Relaxed structures: Im-3m Na(110) on Pnma ZrGe(001)

11 cells of Na(110) on 5 of ZrGe(001), with [1-13] along [100]; the film is strained by +2.1% and −0.5% in the plane and −0.7% along its normal. The learned potential PET-MAD placed the film on the substrate, for up to three pairs of terminations. DFT then relaxed up to 6 Å on each side of the interface, with the rest of the substrate held and the rest of the film rigid, and the same atoms of each slab alone.

The interface (Ge50Na44Zr50), relaxed in r2SCAN+rVV10:
144
Lattice="0 7.0806 0 -19.5134 0 0 0 0 38.4" pbc="T T F"
Ge -16.582 0.283 7.651
Ge -12.68 0.283 7.651
Ge -8.777 0.283 7.651
Ge -4.874 0.283 7.651
Ge -0.972 0.283 7.651
Zr -18.535 2.118 7.725
Zr -14.633 2.118 7.725
Zr -10.73 2.118 7.725
Zr -6.827 2.118 7.725
Zr -2.925 2.118 7.725
Ge -16.581 3.96 8.251
Ge -12.678 3.96 8.251
Ge -8.775 3.96 8.251
Ge -4.873 3.96 8.251
Ge -0.97 3.96 8.251
Zr -18.535 5.829 8.826
Zr -14.632 5.829 8.826
Zr -10.729 5.829 8.826
Zr -6.827 5.829 8.826
Zr -2.924 5.829 8.826
Zr -16.584 1.296 10.265
Zr -12.682 1.296 10.265
Zr -8.779 1.296 10.265
Zr -4.876 1.296 10.265
Zr -0.973 1.296 10.265
Ge -18.538 3.258 10.31
Ge -14.635 3.258 10.31
Ge -10.732 3.258 10.31
Ge -6.83 3.258 10.31
Ge -2.927 3.258 10.31
Ge -18.534 6.761 11.413
Ge -14.631 6.761 11.413
Ge -10.729 6.761 11.413
Ge -6.826 6.761 11.413
Ge -2.923 6.761 11.413
Zr -16.584 4.811 11.513
Zr -12.681 4.811 11.513
Zr -8.778 4.811 11.513
Zr -4.876 4.811 11.513
Zr -0.973 4.811 11.513
Zr -18.538 2.291 12.93
Zr -14.635 2.291 12.93
Zr -10.732 2.291 12.93
Zr -6.83 2.291 12.93
Zr -2.927 2.291 12.93
Ge -16.586 0.342 13.044
Ge -12.684 0.342 13.044
Ge -8.781 0.342 13.044
Ge -4.878 0.342 13.044
Ge -0.976 0.342 13.044
Ge -16.586 3.882 14.101
Ge -12.684 3.882 14.101
Ge -8.781 3.882 14.101
Ge -4.878 3.882 14.101
Ge -0.976 3.882 14.101
Zr -18.538 5.831 14.216
Zr -14.635 5.831 14.216
Zr -10.732 5.831 14.216
Zr -6.83 5.831 14.216
Zr -2.927 5.831 14.216
Zr -4.878 1.243 15.65
Zr -16.584 1.242 15.662
Zr -12.679 1.243 15.661
Zr -8.777 1.245 15.662
Zr -0.976 1.242 15.663
Ge -18.536 3.212 15.746
Ge -14.632 3.218 15.736
Ge -10.729 3.218 15.736
Ge -6.827 3.213 15.748
Ge -2.927 3.206 15.758
Ge -18.535 6.775 16.826
Ge -14.631 6.776 16.825
Ge -10.73 6.772 16.822
Ge -6.834 6.763 16.81
Ge -2.922 6.766 16.812
Zr -16.584 4.833 16.89
Zr -12.679 4.829 16.902
Zr -8.776 4.823 16.912
Zr -4.875 4.815 16.913
Zr -0.976 4.831 16.887
Zr -18.53 2.287 18.302
Zr -14.627 2.302 18.28
Zr -10.721 2.307 18.28
Zr -6.819 2.304 18.303
Zr -2.927 2.291 18.325
Ge -4.886 0.347 18.643
Ge -8.776 0.415 18.808
Ge -0.98 0.44 18.888
Ge -16.572 0.47 18.947
Ge -12.671 0.459 18.896
Zr -18.525 5.697 19.429
Zr -14.621 5.701 19.432
Zr -10.735 5.69 19.443
Zr -2.924 5.665 19.44
Ge -16.57 3.82 19.52
Ge -0.949 3.808 19.5
Zr -6.839 5.667 19.455
Ge -12.684 3.802 19.551
Ge -8.79 3.787 19.566
Ge -4.87 3.769 19.577
Na -4.485 0.995 21.52
Na -7.784 1.576 21.57
Na -11.16 1.937 21.562
Na -14.711 2.314 21.597
Na -18.355 2.79 21.724
Na -0.929 7.002 22.044
Na -2.272 3.526 22.092
Na -16.587 6.237 22.209
Na -9.007 5.193 22.345
Na -12.758 5.645 22.297
Na -5.463 4.625 22.394
Na -19.022 5.036 24.801
Na -3.106 5.862 24.825
Na -10.312 0.106 24.85
Na -13.867 0.659 24.87
Na -17.358 1.262 24.921
Na -11.768 3.714 24.946
Na -15.378 4.328 24.878
Na -6.73 6.621 24.853
Na -1.26 1.894 25.028
Na -4.709 2.481 24.987
Na -8.21 3.148 24.985
Na -3.928 0.617 27.854
Na -7.476 1.26 27.854
Na -11.023 1.904 27.854
Na -14.571 2.548 27.854
Na -18.119 3.191 27.854
Na -2.154 3.835 27.854
Na -5.702 4.479 27.854
Na -9.249 5.122 27.854
Na -12.797 5.766 27.854
Na -16.345 6.41 27.854
Na -0.38 7.053 27.854
Na -13.684 0.621 30.789
Na -17.232 1.264 30.789
Na -1.266 1.908 30.789
Na -4.814 2.552 30.789
Na -8.362 3.195 30.789
Na -11.91 3.839 30.789
Na -15.458 4.483 30.789
Na -19.006 5.127 30.789
Na -3.04 5.77 30.789
Na -6.588 6.414 30.789
Na -10.136 7.058 30.789

The strained slab of Im-3m Na(110) alone (Na44), relaxed in r2SCAN+rVV10:
44
Lattice="0 7.0806 0 -19.5134 0 0 0 0 22.4" pbc="T T F"
Na -7.425 1.264 6.846
Na -10.999 1.907 6.817
Na -14.534 2.547 6.834
Na -18.096 3.194 6.833
Na -5.671 4.483 6.844
Na -9.221 5.141 6.827
Na -12.781 5.764 6.836
Na -16.34 6.412 6.843
Na -3.899 0.613 6.86
Na -2.129 3.829 6.86
Na -0.383 7.065 6.853
Na -13.672 0.62 9.713
Na -17.204 1.272 9.718
Na -1.252 1.923 9.738
Na -4.817 2.55 9.727
Na -8.365 3.194 9.71
Na -11.879 3.842 9.716
Na -15.418 4.486 9.722
Na -18.98 5.133 9.724
Na -3.023 5.77 9.727
Na -6.577 6.4 9.726
Na -10.117 7.055 9.709
Na -3.921 0.616 12.648
Na -7.468 1.26 12.648
Na -11.016 1.904 12.648
Na -14.564 2.547 12.648
Na -18.112 3.191 12.648
Na -2.147 3.835 12.648
Na -5.694 4.479 12.648
Na -9.242 5.122 12.648
Na -12.79 5.766 12.648
Na -16.338 6.41 12.648
Na -0.373 7.053 12.648
Na -13.677 0.62 15.583
Na -17.225 1.264 15.583
Na -1.259 1.908 15.583
Na -4.807 2.551 15.583
Na -8.355 3.195 15.583
Na -11.903 3.839 15.583
Na -15.451 4.483 15.583
Na -18.999 5.126 15.583
Na -3.033 5.77 15.583
Na -6.581 6.414 15.583
Na -10.129 7.057 15.583
